Relaxed structures from a DFT study of Bi on Si's site at the coherent twin boundary on (111) in SiC (F-43m)

They can include metastable forms and reference structures, such as a clean host or a free molecule. Learned potentials proposed many of the starting structures, and made any amorphous part.

A guest at one site (BiC168Si167, charge +1), relaxed in r2SCAN:
336
Lattice="9.2414 -5.3355 0 0 10.671 0 0 0 35.2273" pbc="T T T"
C 4.612 -2.663 1.86
C 7.699 -2.669 1.865
C 0 0 1.866
C 3.08 0.002 1.865
C 6.161 0 1.87
C 1.542 2.667 1.865
C 4.629 2.673 1.86
C 7.703 2.667 1.865
C 0 5.326 1.86
C 3.08 5.336 1.87
C 6.161 5.338 1.865
C 1.538 8.003 1.865
Si 6.149 -3.55 2.471
Si 1.541 -0.889 2.481
Si 4.618 -0.887 2.487
Si 7.7 -0.892 2.487
Si 0 1.78 2.481
Si 3.092 1.786 2.471
Si 6.164 1.78 2.487
Si 1.541 4.443 2.487
Si 4.623 4.449 2.487
Si 7.7 4.446 2.481
Si 0 7.101 2.471
Si 3.077 7.116 2.487
C 6.135 -3.542 4.356
C 1.538 -0.888 4.385
C 4.614 -0.883 4.384
C 7.699 -0.897 4.384
C 0 1.777 4.385
C 3.106 1.794 4.356
C 6.169 1.781 4.384
C 1.542 4.438 4.384
C 7.703 4.448 4.385
C 4.627 4.452 4.384
C 0 7.084 4.356
C 3.072 7.117 4.384
Si 7.664 -4.425 4.948
Si 1.576 0.911 4.948
Si 0 8.851 4.948
Si 3.079 -1.778 5.009
Si 6.15 -1.771 5.003
Si 4.632 0.895 5.003
Si 7.7 0.877 5.003
Si 0 3.556 5.009
Si 3.09 3.564 5.003
Si 6.162 3.558 5.009
Si 1.541 6.213 5.003
Si 4.609 6.23 5.003
C 7.497 -4.328 6.818
C 1.744 1.007 6.818
C 0 8.658 6.818
C 3.069 -1.772 6.908
C 6.131 -1.755 6.9
C 4.655 0.904 6.9
C 7.696 0.852 6.9
C 0 3.544 6.908
C 3.11 3.58 6.9
C 6.172 3.564 6.908
C 1.545 6.188 6.9
C 4.585 6.24 6.9
Si 4.61 -2.661 7.544
Si 7.659 -2.61 7.542
Bi 0 0 7.547
Si 3.151 0.008 7.542
Si 6.161 0 7.542
Si 7.672 2.603 7.542
Si 1.582 2.726 7.542
Si 4.631 2.674 7.544
Si 0 5.323 7.544
Si 3.08 5.336 7.542
Si 6.09 5.344 7.542
Si 1.569 7.938 7.542
C 4.617 -2.665 9.437
C 7.698 -2.671 9.436
C 3.079 0.005 9.436
C 6.161 0 9.437
C 1.543 2.665 9.436
C 4.624 2.67 9.437
C 7.706 2.667 9.436
C 0 5.332 9.437
C 3.08 5.336 9.437
C 6.162 5.34 9.436
C 1.536 8.003 9.436
C 0 0 9.692
Si 7.661 -4.423 10.137
Si 3.079 -1.778 10.073
Si 6.154 -1.775 10.076
Si 1.58 0.912 10.138
Si 4.627 0.894 10.076
Si 7.702 0.882 10.076
Si 0 3.556 10.073
Si 3.087 3.56 10.076
Si 6.162 3.558 10.073
Si 1.539 6.218 10.076
Si 4.615 6.23 10.076
Si 0 8.847 10.137
C 7.686 -4.437 11.997
C 3.078 -1.777 11.955
C 6.158 -1.778 11.957
C 1.555 0.898 11.997
C 4.623 0.892 11.957
C 7.702 0.887 11.957
C 0 3.555 11.955
C 3.084 3.558 11.957
C 6.163 3.559 11.955
C 1.539 6.222 11.957
C 4.619 6.228 11.957
C 0 8.876 11.997
Si 6.148 -3.549 12.612
Si 1.545 -0.892 12.609
Si 4.619 -0.886 12.593
Si 7.7 -0.891 12.593
Si 0 1.785 12.609
Si 3.093 1.786 12.612
Si 6.164 1.779 12.593
Si 1.542 4.444 12.593
Si 4.622 4.449 12.593
Si 7.696 4.444 12.609
Si 0 7.099 12.612
Si 3.078 7.114 12.593
C 6.155 -3.553 14.485
C 1.542 -0.89 14.483
C 4.62 -0.888 14.473
C 7.701 -0.89 14.473
C 0 1.781 14.483
C 3.087 1.783 14.485
C 6.163 1.78 14.473
C 1.541 4.445 14.473
C 4.622 4.448 14.473
C 7.7 4.446 14.483
C 0 7.107 14.485
C 3.079 7.115 14.473
Si 4.616 -2.665 15.112
Si 7.699 -2.666 15.113
Si 0 0.001 15.113
Si 3.083 0.002 15.113
Si 6.161 0.001 15.106
Si 1.543 2.669 15.113
Si 4.625 2.671 15.112
Si 7.701 2.666 15.113
Si 0 5.331 15.112
Si 3.081 5.336 15.106
Si 6.159 5.337 15.113
Si 1.54 8.001 15.113
C 4.618 -2.666 16.991
C 7.701 -2.667 16.991
C 0 0.001 16.991
C 3.081 0.001 16.991
C 6.161 0.001 16.987
C 1.541 2.669 16.991
C 4.623 2.67 16.991
C 7.701 2.668 16.991
C 0 5.333 16.991
C 3.081 5.336 16.987
C 6.16 5.337 16.991
C 1.54 8.003 16.991
Si 7.701 -4.445 17.622
Si 3.08 -1.777 17.623
Si 6.16 -1.777 17.621
Si 1.541 0.89 17.622
Si 4.622 0.89 17.621
Si 7.701 0.889 17.621
Si 0 3.557 17.623
Si 3.082 3.558 17.621
Si 6.162 3.558 17.623
Si 1.54 6.224 17.621
Si 4.62 6.226 17.621
Si 0 8.893 17.622
C 7.701 -4.446 19.502
C 3.08 -1.778 19.503
C 6.161 -1.778 19.501
C 1.541 0.89 19.502
C 4.621 0.89 19.501
C 7.701 0.889 19.501
C 0 3.557 19.503
C 3.081 3.558 19.501
C 6.162 3.558 19.503
C 1.541 6.225 19.501
C 4.62 6.226 19.501
C 0 8.893 19.502
Si 6.161 -3.556 20.131
Si 1.54 -0.888 20.132
Si 4.621 -0.888 20.131
Si 7.701 -0.889 20.131
Si 0 1.779 20.132
Si 3.081 1.779 20.131
Si 6.161 1.779 20.131
Si 1.541 4.447 20.131
Si 4.621 4.447 20.131
Si 7.702 4.447 20.132
Si 0 7.114 20.131
Si 3.08 7.115 20.131
C 6.161 -3.556 22.013
C 1.54 -0.888 22.014
C 4.621 -0.888 22.013
C 7.701 -0.889 22.013
C 0 1.779 22.014
C 3.081 1.779 22.013
C 6.161 1.779 22.013
C 1.541 4.447 22.013
C 4.621 4.447 22.013
C 7.701 4.447 22.014
C 0 7.115 22.013
C 3.081 7.115 22.013
Si 4.621 -2.667 22.641
Si 7.701 -2.667 22.641
Si 0 0.001 22.641
Si 3.081 0.001 22.641
Si 6.161 0.001 22.641
Si 1.54 2.668 22.641
Si 4.621 2.668 22.641
Si 7.701 2.668 22.641
Si 0 5.336 22.641
Si 3.081 5.336 22.641
Si 6.161 5.336 22.641
Si 1.54 8.004 22.641
C 4.621 -2.667 24.524
C 7.701 -2.667 24.524
C 0 0.001 24.524
C 3.081 0.001 24.524
C 6.161 0.001 24.524
C 1.54 2.668 24.524
C 4.621 2.668 24.524
C 7.701 2.668 24.524
C 0 5.336 24.524
C 3.081 5.336 24.524
C 6.161 5.336 24.524
C 1.54 8.004 24.524
Si 7.701 -4.446 25.155
Si 3.081 -1.778 25.155
Si 6.161 -1.778 25.155
Si 1.54 0.89 25.155
Si 4.621 0.89 25.155
Si 7.701 0.89 25.155
Si 0 3.558 25.155
Si 3.081 3.558 25.155
Si 6.161 3.558 25.155
Si 1.54 6.225 25.155
Si 4.621 6.225 25.155
Si 0 8.893 25.155
C 7.701 -4.446 27.046
C 3.08 -1.778 27.046
C 6.161 -1.778 27.046
C 1.54 0.89 27.046
C 4.621 0.89 27.046
C 7.701 0.89 27.046
C 0 3.558 27.046
C 3.081 3.558 27.046
C 6.161 3.558 27.046
C 1.54 6.225 27.046
C 4.621 6.225 27.046
C 0 8.893 27.046
Si 4.621 -2.667 27.668
Si 7.701 -2.667 27.668
Si 0 0.001 27.667
Si 3.081 0.001 27.668
Si 6.161 0.001 27.668
Si 1.54 2.668 27.668
Si 4.621 2.668 27.668
Si 7.701 2.668 27.668
Si 0 5.336 27.668
Si 3.08 5.336 27.668
Si 6.161 5.336 27.668
Si 1.54 8.004 27.668
C 4.621 -2.667 29.555
C 7.701 -2.667 29.555
C 0 0.001 29.554
C 3.08 0.001 29.555
C 6.161 0.001 29.555
C 1.54 2.668 29.555
C 4.621 2.668 29.555
C 7.701 2.668 29.555
C 0 5.336 29.555
C 3.08 5.336 29.555
C 6.161 5.336 29.555
C 1.54 8.004 29.555
Si 6.161 -3.556 30.178
Si 1.54 -0.889 30.177
Si 4.621 -0.889 30.178
Si 7.701 -0.889 30.178
Si 0 1.779 30.177
Si 3.081 1.779 30.178
Si 6.161 1.779 30.178
Si 1.54 4.447 30.178
Si 4.621 4.447 30.178
Si 7.701 4.447 30.177
Si 0 7.114 30.178
Si 3.08 7.115 30.178
C 6.161 -3.556 32.068
C 1.54 -0.888 32.066
C 4.62 -0.889 32.068
C 7.701 -0.889 32.068
C 0 1.779 32.066
C 3.081 1.779 32.068
C 6.161 1.779 32.068
C 1.54 4.447 32.068
C 4.621 4.447 32.068
C 7.701 4.447 32.066
C 0 7.114 32.068
C 3.08 7.114 32.068
Si 7.701 -4.446 32.688
Si 3.079 -1.778 32.687
Si 6.161 -1.778 32.689
Si 1.54 0.89 32.688
Si 4.621 0.89 32.689
Si 7.701 0.889 32.689
Si 0 3.557 32.687
Si 3.08 3.558 32.689
Si 6.162 3.558 32.687
Si 1.54 6.225 32.689
Si 4.62 6.225 32.689
Si 0 8.893 32.688
C 7.701 -4.446 34.579
C 3.078 -1.777 34.577
C 6.16 -1.778 34.581
C 1.54 0.89 34.579
C 4.621 0.89 34.581
C 7.701 0.889 34.581
C 0 3.555 34.577
C 3.081 3.558 34.581
C 6.163 3.559 34.577
C 1.54 6.224 34.581
C 4.62 6.226 34.581
C 0 8.893 34.579
Si 4.617 -2.665 35.196
Si 7.701 -2.667 35.198
Si 0 0 35.198
Si 3.08 0.001 35.198
Si 6.161 0 35.202
Si 1.54 2.668 35.198
Si 4.624 2.67 35.196
Si 7.701 2.668 35.198
Si 0 5.332 35.196
Si 3.08 5.336 35.202
Si 6.161 5.336 35.198
Si 1.54 8.004 35.198

A guest at one site (BiC168Si167, charge +1), relaxed in r2SCAN:
336
Lattice="9.2414 -5.3355 0 0 10.671 0 0 0 35.2273" pbc="T T T"
C 4.619 -2.667 1.865
C 7.702 -2.668 1.868
C 0 0 1.869
C 3.08 0 1.869
C 6.16 0.001 1.865
C 1.54 2.668 1.869
C 4.62 2.668 1.868
C 7.702 2.668 1.865
C -0.001 5.335 1.865
C 3.08 5.335 1.865
C 6.161 5.336 1.865
C 1.54 8.004 1.868
Si 6.159 -3.556 2.484
Si 1.54 -0.888 2.489
Si 4.621 -0.889 2.485
Si 7.699 -0.888 2.484
Si 0.001 1.778 2.489
Si 3.079 1.778 2.489
Si 6.162 1.78 2.484
Si 1.54 4.447 2.485
Si 4.622 4.447 2.484
Si 7.7 4.446 2.485
Si 0 7.112 2.484
Si 3.08 7.112 2.484
C 6.157 -3.554 4.375
C 1.54 -0.889 4.386
C 4.621 -0.889 4.379
C 7.697 -0.887 4.375
C 0 1.779 4.386
C 3.08 1.779 4.386
C 6.164 1.781 4.375
C 1.54 4.447 4.379
C 4.625 4.448 4.375
C 7.701 4.446 4.379
C 0 7.11 4.375
C 3.08 7.11 4.375
Si 6.16 -1.778 4.999
Si 9.235 -1.772 4.991
Si 1.54 0.889 5.008
Si 4.629 0.892 4.991
Si 7.701 0.889 4.996
Si 9.239 3.549 4.991
Si 3.086 3.563 4.991
Si 6.162 3.558 4.999
Si 1.54 6.224 4.999
Si 4.62 6.225 4.996
Si 7.693 6.227 4.991
Si 3.082 8.884 4.991
C 6.162 -1.779 6.897
C 9.23 -1.766 6.88
C 1.54 0.889 6.934
C 4.637 0.893 6.88
C 7.701 0.889 6.89
C 9.237 3.541 6.88
C 3.092 3.569 6.88
C 6.16 3.557 6.897
C 1.54 6.226 6.897
C 4.621 6.225 6.89
C 7.685 6.229 6.88
C 3.085 8.877 6.88
Si 7.701 -2.668 7.519
Si 3.121 -0.023 7.473
Si 6.172 -0.002 7.523
Si 9.238 0.011 7.523
Si 1.54 2.715 7.473
Si 4.621 2.668 7.519
Si 7.694 2.66 7.523
Si 3.084 5.346 7.523
Si 6.15 5.333 7.523
Si 9.201 5.312 7.473
Si 1.54 8.003 7.519
Si 4.628 7.995 7.523
C 7.71 -2.673 9.425
C 3.28 -0.115 9.351
C 6.194 -0.01 9.425
C 9.234 0.034 9.425
C 7.675 2.644 9.425
C 4.612 2.663 9.425
C 1.54 2.899 9.351
C 9.042 5.22 9.351
C 6.128 5.325 9.425
C 3.088 5.37 9.425
C 1.54 8.014 9.425
C 4.646 7.98 9.425
Si 6.168 -1.782 10.059
Si 9.207 -1.717 10.061
Bi 1.54 0.889 10.08
Si 4.691 0.889 10.061
Si 7.701 0.889 10.063
Si 9.205 3.496 10.061
Si 3.115 3.619 10.061
Si 6.154 3.553 10.059
Si 1.54 6.233 10.059
Si 4.621 6.225 10.063
Si 7.631 6.224 10.061
Si 3.117 8.832 10.061
C 6.161 -1.778 11.948
C 6.161 3.557 11.948
C 1.54 6.225 11.948
C 7.702 -4.445 11.95
C 3.08 -1.778 11.95
C 4.62 0.89 11.95
C 7.701 0.889 11.952
C 0 3.556 11.95
C 3.081 3.556 11.95
C 4.621 6.225 11.952
C 0.001 8.893 11.95
C 1.54 0.89 12.218
Si 6.156 -3.554 12.591
Si 4.623 -0.89 12.589
Si 7.696 -0.886 12.591
Si 6.166 1.782 12.591
Si 1.54 4.449 12.589
Si 4.626 4.449 12.591
Si 7.699 4.445 12.589
Si 0 7.108 12.591
Si 3.08 7.108 12.591
Si 9.201 -3.533 12.653
Si 3.121 1.802 12.653
Si 1.54 9.735 12.653
C 6.16 -3.554 14.473
C 9.225 -3.547 14.513
C 4.62 -0.888 14.471
C 7.699 -0.889 14.473
C 3.097 1.788 14.513
C 6.163 1.781 14.473
C 1.54 4.445 14.471
C 4.624 4.447 14.473
C 7.702 4.447 14.471
C 0.001 7.112 14.473
C 3.079 7.112 14.473
C 1.54 9.763 14.513
Si 7.688 -2.66 15.128
Si 3.086 -0.003 15.124
Si 6.16 0.003 15.108
Si 9.24 -0.002 15.108
Si 1.54 2.674 15.124
Si 4.634 2.676 15.128
Si 7.704 2.668 15.108
Si 3.082 5.334 15.108
Si 6.162 5.338 15.108
Si 9.236 5.333 15.124
Si 1.54 7.989 15.128
Si 4.618 8.003 15.108
C 4.619 -2.667 16.989
C 7.695 -2.664 17.001
C 3.082 0 16.998
C 6.16 0.001 16.989
C 1.54 2.67 16.998
C 4.627 2.672 17.001
C 7.703 2.669 16.989
C 0 5.334 16.989
C 3.081 5.334 16.989
C 6.162 5.337 16.989
C 9.24 5.335 16.998
C 1.54 7.996 17.001
Si 7.699 -4.444 17.628
Si 6.157 -1.775 17.628
Si 9.239 -1.777 17.628
Si 1.54 0.89 17.628
Si 4.623 0.891 17.628
Si 7.701 0.89 17.622
Si 3.083 3.559 17.628
Si 6.165 3.56 17.628
Si 1.54 6.22 17.628
Si 4.621 6.225 17.622
Si 0 8.891 17.628
Si 3.08 8.891 17.628
C 7.7 -4.445 19.506
C 3.08 -1.779 19.506
C 6.158 -1.777 19.506
C 1.54 0.89 19.506
C 4.621 0.89 19.506
C 7.701 0.89 19.502
C -0.001 3.558 19.506
C 3.081 3.558 19.506
C 6.163 3.559 19.506
C 1.54 6.222 19.506
C 4.621 6.225 19.502
C 0 8.892 19.506
Si 6.16 -3.556 20.136
Si 1.54 -0.889 20.137
Si 4.62 -0.888 20.138
Si 7.7 -0.888 20.136
Si 0 1.779 20.137
Si 3.081 1.779 20.137
Si 6.162 1.78 20.136
Si 1.54 4.446 20.138
Si 4.622 4.447 20.136
Si 7.702 4.447 20.138
Si 0 7.113 20.136
Si 3.08 7.113 20.136
C 6.16 -3.556 22.017
C 1.54 -0.889 22.017
C 4.62 -0.888 22.018
C 7.701 -0.888 22.017
C 0 1.779 22.017
C 3.08 1.779 22.017
C 6.161 1.779 22.017
C 1.54 4.446 22.018
C 4.621 4.447 22.017
C 7.702 4.447 22.018
C 0 7.114 22.017
C 3.08 7.114 22.017
Si 4.62 -2.667 22.646
Si 7.701 -2.667 22.646
Si 0 0.001 22.646
Si 3.08 0.001 22.646
Si 6.161 0.001 22.646
Si 1.54 2.668 22.646
Si 4.621 2.668 22.646
Si 7.701 2.668 22.646
Si 0 5.336 22.646
Si 3.08 5.336 22.646
Si 6.161 5.336 22.646
Si 1.54 8.003 22.646
C 4.62 -2.667 24.527
C 7.701 -2.667 24.527
C 0 0.001 24.528
C 3.08 0.001 24.528
C 6.161 0.001 24.527
C 1.54 2.668 24.528
C 4.621 2.668 24.527
C 7.701 2.668 24.527
C 0 5.336 24.527
C 3.08 5.336 24.527
C 6.161 5.336 24.527
C 1.54 8.004 24.527
Si 7.701 -4.446 25.16
Si 3.08 -1.778 25.16
Si 6.16 -1.778 25.16
Si 1.54 0.89 25.16
Si 4.62 0.89 25.16
Si 7.701 0.89 25.16
Si 0 3.558 25.16
Si 3.08 3.558 25.16
Si 6.161 3.558 25.16
Si 1.54 6.225 25.16
Si 4.62 6.225 25.16
Si 0 8.893 25.16
C 7.701 -4.446 27.049
C 3.08 -1.778 27.049
C 6.16 -1.778 27.049
C 1.54 0.89 27.049
C 4.62 0.89 27.049
C 7.701 0.89 27.049
C 0 3.558 27.049
C 3.08 3.558 27.049
C 6.161 3.558 27.049
C 1.54 6.225 27.049
C 4.62 6.225 27.049
C 0 8.893 27.049
Si 4.62 -2.667 27.673
Si 7.701 -2.667 27.673
Si 0 0.001 27.673
Si 3.08 0.001 27.673
Si 6.16 0.001 27.673
Si 1.54 2.668 27.673
Si 4.62 2.668 27.673
Si 7.701 2.668 27.673
Si 0 5.336 27.673
Si 3.08 5.336 27.673
Si 6.16 5.336 27.673
Si 1.54 8.004 27.673
C 4.62 -2.667 29.558
C 7.701 -2.667 29.558
C -0.001 0 29.558
C 3.08 0 29.558
C 6.16 0 29.558
C 1.54 2.668 29.558
C 4.62 2.668 29.558
C 7.701 2.668 29.558
C 0 5.336 29.558
C 3.08 5.336 29.558
C 6.16 5.336 29.558
C 1.54 8.004 29.558
Si 6.161 -3.557 30.183
Si 1.54 -0.889 30.183
Si 4.62 -0.889 30.183
Si 7.701 -0.889 30.183
Si 0 1.779 30.183
Si 3.08 1.779 30.183
Si 6.16 1.779 30.183
Si 1.54 4.447 30.183
Si 4.62 4.447 30.183
Si 7.701 4.447 30.183
Si 0 7.115 30.183
Si 3.08 7.115 30.183
C 6.161 -3.557 32.07
C 1.54 -0.889 32.07
C 4.62 -0.889 32.071
C 7.701 -0.889 32.07
C 0 1.779 32.07
C 3.08 1.779 32.07
C 6.16 1.779 32.07
C 1.54 4.447 32.071
C 4.62 4.447 32.07
C 7.701 4.447 32.071
C 0 7.115 32.07
C 3.08 7.115 32.07
Si 7.701 -4.446 32.693
Si 3.08 -1.778 32.693
Si 6.161 -1.778 32.693
Si 1.54 0.89 32.693
Si 4.62 0.89 32.693
Si 7.701 0.89 32.692
Si 0 3.557 32.693
Si 3.08 3.557 32.693
Si 6.16 3.557 32.693
Si 1.54 6.225 32.693
Si 4.62 6.225 32.692
Si 0 8.893 32.693
C 7.701 -4.446 34.582
C 3.08 -1.778 34.582
C 6.161 -1.778 34.582
C 1.54 0.89 34.583
C 4.62 0.889 34.582
C 7.701 0.89 34.582
C 0 3.557 34.582
C 3.08 3.557 34.582
C 6.16 3.557 34.582
C 1.54 6.226 34.582
C 4.62 6.225 34.582
C 0 8.893 34.582
Si 4.62 -2.667 35.202
Si 7.701 -2.668 35.203
Si 0 0 35.204
Si 3.08 0 35.204
Si 6.16 0 35.202
Si 1.54 2.668 35.204
Si 4.62 2.668 35.203
Si 7.701 2.668 35.202
Si 0 5.336 35.202
Si 3.08 5.336 35.202
Si 6.161 5.336 35.202
Si 1.54 8.004 35.203

A guest at one site (BiC168Si167, charge +1), relaxed in r2SCAN:
336
Lattice="9.2414 -5.3355 0 0 10.671 0 0 0 35.2273" pbc="T T T"
C 7.675 -2.652 1.84
C 4.647 2.683 1.84
C 1.54 7.973 1.84
C 0.002 0.002 1.87
C 3.078 0.002 1.87
C 6.155 0.006 1.868
C 9.239 -0.007 1.868
C 1.54 2.666 1.87
C 7.709 2.67 1.868
C 3.082 5.328 1.868
C 6.166 5.342 1.868
C 4.613 8.006 1.868
Si 9.203 -3.535 2.432
Si 3.118 1.801 2.432
Si 1.54 9.739 2.432
Si 6.15 -3.552 2.488
Si 4.62 -0.889 2.493
Si 7.691 -0.882 2.488
Si 6.172 1.784 2.488
Si 9.24 1.767 2.488
Si 1.54 4.447 2.493
Si 7.701 4.447 2.493
Si 4.63 4.454 2.488
Si 3.081 7.102 2.488
C 9.036 -3.438 4.304
C 3.285 1.897 4.304
C 1.54 9.546 4.304
C 4.612 -0.884 4.391
C 7.673 -0.866 4.386
C 9.236 1.743 4.386
C 6.194 1.792 4.386
C 1.54 4.437 4.391
C 4.649 4.469 4.386
C 7.71 4.452 4.391
C 3.085 7.079 4.386
C 6.127 7.128 4.386
Si 6.153 -1.773 5.025
Si 9.203 -1.717 5.023
Bi 1.54 0.89 5.02
Si 4.692 0.892 5.023
Si 7.701 0.89 5.022
Si 9.207 3.494 5.023
Si 3.118 3.618 5.023
Si 6.169 3.562 5.025
Si 1.54 6.216 5.025
Si 4.621 6.225 5.022
Si 7.629 6.228 5.023
Si 3.114 8.829 5.023
C 7.703 -4.445 6.911
C 3.079 -1.777 6.911
C 6.16 -1.778 6.912
C 4.619 0.891 6.911
C 7.701 0.89 6.91
C 0 3.556 6.911
C 3.08 3.556 6.911
C 6.161 3.558 6.912
C 1.54 6.225 6.912
C 4.62 6.225 6.91
C 0.001 8.894 6.911
C 1.54 0.89 7.16
Si 7.698 -2.666 7.558
Si 3.118 -0.021 7.613
Si 6.166 -0.001 7.556
Si 9.24 0.005 7.556
Si 1.54 2.712 7.613
Si 4.623 2.67 7.558
Si 7.698 2.665 7.556
Si 3.082 5.341 7.556
Si 6.156 5.335 7.556
Si 9.204 5.314 7.613
Si 1.54 8.001 7.558
Si 4.624 8 7.556
C 4.621 -2.669 9.443
C 7.703 -2.668 9.446
C 6.162 0 9.443
C 4.619 2.667 9.446
C 7.7 2.667 9.443
C -0.001 5.337 9.443
C 3.081 5.337 9.443
C 6.159 5.336 9.443
C 1.54 8.006 9.446
C 3.095 -0.008 9.479
C 1.54 2.685 9.479
C 9.227 5.327 9.479
Si 6.161 -1.778 10.078
Si 9.235 -1.771 10.092
Si 1.54 0.89 10.091
Si 4.63 0.891 10.092
Si 7.701 0.89 10.078
Si 9.238 3.549 10.092
Si 3.086 3.565 10.092
Si 6.161 3.557 10.078
Si 1.54 6.225 10.078
Si 4.621 6.225 10.078
Si 7.692 6.227 10.092
Si 3.084 8.884 10.092
C 7.697 -4.444 11.966
C 6.16 -1.777 11.958
C 9.238 -1.776 11.966
C 1.54 0.89 11.966
C 4.624 0.892 11.966
C 7.701 0.89 11.958
C 3.084 3.56 11.966
C 6.162 3.558 11.958
C 1.54 6.224 11.958
C 4.621 6.225 11.958
C 0 8.889 11.966
C 3.081 8.889 11.966
Si 6.158 -3.555 12.596
Si 9.24 -3.556 12.597
Si 4.621 -0.889 12.595
Si 7.698 -0.887 12.596
Si 3.082 1.78 12.597
Si 6.163 1.781 12.596
Si 1.54 4.447 12.595
Si 4.623 4.448 12.596
Si 7.701 4.446 12.595
Si 0 7.111 12.596
Si 3.08 7.111 12.596
Si 1.54 9.78 12.597
C 6.16 -3.556 14.475
C 1.54 -0.889 14.475
C 4.621 -0.889 14.474
C 7.7 -0.888 14.475
C 0 1.779 14.475
C 3.081 1.779 14.475
C 6.162 1.78 14.474
C 1.54 4.447 14.474
C 4.622 4.447 14.475
C 7.701 4.447 14.474
C 0 7.113 14.474
C 3.08 7.113 14.474
Si 4.62 -2.667 15.106
Si 7.7 -2.667 15.106
Si 0 0 15.106
Si 3.081 0 15.106
Si 6.161 0.001 15.106
Si 1.54 2.668 15.106
Si 4.622 2.669 15.106
Si 7.702 2.668 15.106
Si 0 5.335 15.106
Si 3.081 5.335 15.106
Si 6.161 5.337 15.106
Si 1.54 8.003 15.106
C 4.62 -2.667 16.986
C 7.701 -2.667 16.986
C 0 0 16.986
C 3.081 0 16.986
C 6.161 0.001 16.986
C 1.54 2.668 16.986
C 4.621 2.668 16.986
C 7.702 2.668 16.986
C 0 5.335 16.986
C 3.081 5.335 16.986
C 6.161 5.336 16.986
C 1.54 8.003 16.986
Si 7.701 -4.446 17.616
Si 3.08 -1.778 17.616
Si 6.161 -1.778 17.616
Si 1.54 0.89 17.616
Si 4.621 0.89 17.616
Si 7.701 0.89 17.616
Si 0 3.557 17.616
Si 3.081 3.557 17.616
Si 6.161 3.557 17.616
Si 1.54 6.225 17.616
Si 4.621 6.225 17.616
Si 0 8.893 17.616
C 7.701 -4.446 19.498
C 3.081 -1.778 19.498
C 6.161 -1.778 19.498
C 1.54 0.89 19.498
C 4.621 0.89 19.498
C 7.701 0.89 19.498
C 0 3.557 19.498
C 3.081 3.557 19.498
C 6.161 3.557 19.498
C 1.54 6.225 19.498
C 4.621 6.225 19.498
C 0 8.893 19.498
Si 6.161 -3.557 20.125
Si 1.54 -0.889 20.126
Si 4.621 -0.889 20.125
Si 7.701 -0.889 20.125
Si 0 1.779 20.126
Si 3.081 1.779 20.126
Si 6.161 1.779 20.125
Si 1.54 4.446 20.125
Si 4.621 4.447 20.125
Si 7.701 4.447 20.125
Si 0 7.114 20.125
Si 3.081 7.114 20.125
C 6.161 -3.557 22.01
C 1.54 -0.889 22.01
C 4.621 -0.889 22.01
C 7.701 -0.889 22.01
C 0 1.779 22.01
C 3.081 1.779 22.01
C 6.161 1.779 22.01
C 1.54 4.447 22.01
C 4.621 4.447 22.01
C 7.701 4.447 22.01
C 0 7.114 22.01
C 3.081 7.114 22.01
Si 4.621 -2.667 22.635
Si 7.701 -2.667 22.635
Si 0 0 22.635
Si 3.081 0 22.635
Si 6.161 0 22.635
Si 1.54 2.668 22.635
Si 4.621 2.668 22.635
Si 7.701 2.668 22.635
Si 0 5.336 22.635
Si 3.081 5.336 22.635
Si 6.161 5.336 22.635
Si 1.54 8.004 22.635
C 4.621 -2.667 24.52
C 7.701 -2.667 24.52
C 0 0 24.52
C 3.081 0 24.52
C 6.161 0 24.52
C 1.54 2.668 24.52
C 4.621 2.668 24.52
C 7.701 2.668 24.52
C 0 5.336 24.52
C 3.081 5.336 24.52
C 6.161 5.336 24.52
C 1.54 8.004 24.52
Si 7.701 -4.446 25.149
Si 3.081 -1.778 25.149
Si 6.161 -1.778 25.149
Si 1.54 0.89 25.149
Si 4.621 0.89 25.149
Si 7.701 0.89 25.149
Si 0 3.557 25.149
Si 3.081 3.557 25.149
Si 6.161 3.557 25.149
Si 1.54 6.225 25.149
Si 4.621 6.225 25.149
Si 0 8.893 25.149
C 7.701 -4.446 27.042
C 3.08 -1.778 27.042
C 6.161 -1.778 27.042
C 1.54 0.89 27.041
C 4.621 0.89 27.042
C 7.701 0.89 27.042
C 0 3.557 27.042
C 3.081 3.557 27.042
C 6.161 3.557 27.042
C 1.54 6.225 27.042
C 4.621 6.225 27.042
C 0 8.893 27.042
Si 4.621 -2.667 27.662
Si 7.701 -2.667 27.662
Si 0 0.001 27.662
Si 3.08 0.001 27.662
Si 6.161 0 27.662
Si 1.54 2.668 27.662
Si 4.621 2.668 27.662
Si 7.701 2.668 27.662
Si 0 5.336 27.662
Si 3.081 5.336 27.662
Si 6.161 5.336 27.662
Si 1.54 8.004 27.662
C 4.62 -2.667 29.551
C 7.701 -2.667 29.552
C 0 0.001 29.55
C 3.08 0.001 29.55
C 6.161 0.001 29.551
C 1.54 2.668 29.55
C 4.621 2.668 29.552
C 7.701 2.668 29.551
C 0 5.336 29.551
C 3.081 5.336 29.551
C 6.161 5.336 29.551
C 1.54 8.003 29.552
Si 6.161 -3.557 30.173
Si 1.54 -0.889 30.172
Si 4.62 -0.888 30.171
Si 7.701 -0.889 30.173
Si 0 1.779 30.172
Si 3.08 1.779 30.172
Si 6.161 1.779 30.173
Si 1.54 4.446 30.171
Si 4.621 4.447 30.173
Si 7.702 4.447 30.171
Si 0 7.114 30.173
Si 3.081 7.114 30.173
C 6.16 -3.556 32.065
C 1.54 -0.889 32.064
C 4.619 -0.888 32.061
C 7.7 -0.889 32.065
C 0 1.779 32.064
C 3.08 1.779 32.064
C 6.161 1.779 32.065
C 1.54 4.444 32.061
C 4.621 4.447 32.065
C 7.703 4.448 32.061
C 0 7.114 32.065
C 3.08 7.114 32.065
Si 7.701 -4.446 32.682
Si 3.08 -1.778 32.682
Si 6.157 -1.776 32.68
Si 1.54 0.89 32.682
Si 4.62 0.89 32.682
Si 7.701 0.89 32.686
Si 0 3.557 32.682
Si 3.08 3.557 32.682
Si 6.164 3.56 32.68
Si 1.54 6.221 32.68
Si 4.621 6.225 32.686
Si 0 8.893 32.682
C 7.701 -4.444 34.576
C 6.152 -1.773 34.571
C 9.24 -1.779 34.576
C 1.54 0.89 34.578
C 4.62 0.892 34.576
C 7.701 0.89 34.581
C 3.082 3.556 34.576
C 6.169 3.562 34.571
C 1.54 6.215 34.571
C 4.621 6.225 34.581
C 0.002 8.892 34.576
C 3.078 8.892 34.576
Si 4.617 -2.666 35.198
Si 7.689 -2.66 35.182
Si -0.001 0 35.192
Si 3.081 0 35.192
Si 6.158 0.003 35.198
Si 9.24 -0.003 35.198
Si 1.54 2.669 35.192
Si 4.633 2.675 35.182
Si 7.704 2.669 35.198
Si 3.081 5.333 35.198
Si 6.163 5.338 35.198
Si 1.54 7.99 35.182
